Relaxed surfaces of Rh3Bi2S2 (C2/m)

Miller indices refer to the conventional cell with roughly a = 11.4 Å, b = 8.4 Å, c = 8.0 Å, beta = 132.7°. A slab's termination, or an adsorbate's site, needn't be the most stable one. Unless it was free, the lattice is the bulk crystal's, which may come from another functional.

A (010) slab (8 Bi, 12 Rh and 8 S atoms), relaxed in r2SCAN with the first 14 atoms held:
28
Lattice="7.9922 0 0 -0.2811 8.3416 0 0 0 20.9767" pbc="T T F"
Rh 0 0 9.144
S 7.642 2.285 9.174
S 0.069 6.057 9.174
Rh 1.928 2.085 9.338
Rh 5.783 6.256 9.338
S 4.206 1.886 9.501
Rh 3.856 4.171 9.532
S 3.506 6.456 9.501
Bi 1.883 0.103 11.445
Rh 0.032 2.22 11.445
Bi 5.841 4.139 11.445
Bi 1.87 4.203 11.445
Rh 7.679 6.121 11.445
Bi 5.829 8.239 11.445
Bi 1.942 0.042 7.164
Bi 2.298 4.083 7.176
Bi 5.413 4.258 7.176
Bi 5.769 8.3 7.164
Rh 4.023 1.721 7.321
Rh 3.688 6.62 7.321
Rh 0 0 13.294
Rh 2.002 2.125 13.35
Rh 3.856 4.171 13.381
Rh 5.709 6.217 13.35
S 7.829 2.178 13.796
S -0.118 6.164 13.796
S 3.901 2.225 14.37
S 3.81 6.117 14.37

A (010) slab (8 Bi, 12 Rh and 8 S atoms), relaxed in r2SCAN with the first 14 atoms held:
28
Lattice="7.9922 0 0 -0.2811 8.3416 0 0 0 20.9767" pbc="T T F"
Bi 1.942 0.042 5.914
Bi 2.298 4.083 5.926
Bi 5.413 4.258 5.926
Bi 5.769 8.3 5.914
Rh 4.023 1.721 6.071
Rh 3.688 6.62 6.071
Rh 0 0 7.894
S 7.642 2.285 7.924
S 0.069 6.057 7.924
Rh 1.928 2.085 8.088
Rh 5.783 6.256 8.088
S 4.206 1.886 8.251
Rh 3.856 4.171 8.282
S 3.506 6.456 8.251
Bi 2.052 0.101 10.118
Bi 5.66 8.241 10.118
Rh 7.773 2.157 10.203
Bi 1.853 4.181 10.215
Bi 5.858 4.161 10.215
Rh -0.062 6.185 10.203
Rh 0 0 11.926
Rh 1.893 2.124 12.03
Rh 5.818 6.218 12.03
Rh 3.856 4.171 12.144
S 7.73 2.104 12.551
S -0.019 6.238 12.551
S 3.712 2.262 13.177
S 3.999 6.079 13.177

A (010) slab with CO added as an adsorbate (8 Bi, 1 C, 1 O, 12 Rh and 8 S atoms), relaxed in r2SCAN with the first 14 atoms held:
30
Lattice="7.9922 0 0 -0.2811 8.3416 0 0 0 20.9767" pbc="T T F"
S 3.901 2.225 5.357
S 3.81 6.117 5.357
S 7.829 2.178 5.93
S -0.118 6.164 5.93
Rh 3.856 4.171 6.346
Rh 0 0 6.433
Rh 2.002 2.125 6.377
Rh 5.709 6.217 6.377
Bi 1.883 0.103 8.282
Rh 0.032 2.22 8.282
Bi 5.841 4.139 8.282
Bi 1.87 4.203 8.282
Rh 7.679 6.121 8.282
Bi 5.829 8.239 8.282
S 4.185 1.956 9.9
Rh 1.931 2.184 10.335
S 3.563 6.507 10.266
Rh 3.94 4.214 10.386
Rh 5.874 6.367 10.51
S 7.66 2.28 10.584
S 0.16 6.094 10.57
Rh 0.161 0.024 10.752
Rh 4.087 1.937 12.079
Bi 5.834 4.107 12.361
Bi 5.945 0.012 12.509
Rh 3.854 6.127 12.543
Bi 2.02 8.339 12.529
Bi 2.179 3.86 12.575
C 3.973 6.066 14.389
O 4.01 6.064 15.54

A (010) slab (8 Bi, 12 Rh and 8 S atoms), relaxed in r2SCAN with the first 14 atoms held:
28
Lattice="7.9922 0 0 -0.2811 8.3416 0 0 0 20.9767" pbc="T T F"
S 3.901 2.225 5.357
S 3.81 6.117 5.357
S 7.829 2.178 5.93
S -0.118 6.164 5.93
Rh 3.856 4.171 6.346
Rh 0 0 6.433
Rh 2.002 2.125 6.377
Rh 5.709 6.217 6.377
Bi 1.883 0.103 8.282
Rh 0.032 2.22 8.282
Bi 5.841 4.139 8.282
Bi 1.87 4.203 8.282
Rh 7.679 6.121 8.282
Bi 5.829 8.239 8.282
S 4.184 1.891 10.021
S 3.526 6.457 10.019
Rh 3.853 4.174 10.296
Rh 1.908 2.046 10.371
Rh 5.801 6.288 10.364
S 7.634 2.272 10.588
S 0.074 6.067 10.589
Rh 7.705 8.34 10.769
Rh 4.041 2.009 12.186
Rh 3.669 6.343 12.183
Bi 2.158 4.077 12.536
Bi 2.174 0.037 12.557
Bi 5.539 4.278 12.551
Bi 5.532 8.315 12.552

A (010) slab (8 Bi, 12 Rh and 8 S atoms), relaxed in HSE06+D4 with the first 14 atoms held:
28
Lattice="7.9922 0 0 -0.2811 8.3416 0 0 0 20.9767" pbc="T T F"
S 3.901 2.225 5.357
S 3.81 6.117 5.357
S 7.829 2.178 5.93
S -0.118 6.164 5.93
Rh 3.856 4.171 6.346
Rh 0 0 6.433
Rh 2.002 2.125 6.377
Rh 5.709 6.217 6.377
Bi 1.883 0.103 8.282
Rh 0.032 2.22 8.282
Bi 5.841 4.139 8.282
Bi 1.87 4.203 8.282
Rh 7.679 6.121 8.282
Bi 5.829 8.239 8.282
S 4.16 1.896 9.95
S 3.551 6.445 9.95
Rh 3.856 4.171 10.2
Rh 1.888 2.054 10.325
Rh 5.823 6.288 10.325
S 7.624 2.256 10.543
S 0.087 6.086 10.543
Rh 0 0 10.666
Rh 4.035 2.031 12.093
Rh 3.676 6.31 12.093
Bi 2.101 4.099 12.345
Bi 5.61 4.243 12.345
Bi 2.2 0.016 12.396
Bi 5.511 8.326 12.396

A (010) slab with CO added as an adsorbate (8 Bi, 1 C, 1 O, 12 Rh and 8 S atoms), relaxed in HSE06+D4 with the first 14 atoms held:
30
Lattice="7.9922 0 0 -0.2811 8.3416 0 0 0 20.9767" pbc="T T F"
S 3.901 2.225 5.357
S 3.81 6.117 5.357
S 7.829 2.178 5.93
S -0.118 6.164 5.93
Rh 3.856 4.171 6.346
Rh 0 0 6.433
Rh 2.002 2.125 6.377
Rh 5.709 6.217 6.377
Bi 1.883 0.103 8.282
Rh 0.032 2.22 8.282
Bi 5.841 4.139 8.282
Bi 1.87 4.203 8.282
Rh 7.679 6.121 8.282
Bi 5.829 8.239 8.282
S 4.169 1.963 9.821
S 3.573 6.496 10.132
Rh 1.92 2.131 10.286
Rh 3.894 4.204 10.278
Rh 5.876 6.328 10.42
S 7.659 2.258 10.542
S 0.15 6.085 10.527
Rh 0.116 0.001 10.643
Rh 4.091 1.96 11.982
Bi 5.824 4.115 12.223
Bi 2.323 0.002 12.342
Bi 5.91 0.025 12.359
Rh 3.843 6.143 12.386
Bi 2.178 3.878 12.453
C 3.987 6.069 14.225
O 4.05 6.06 15.368
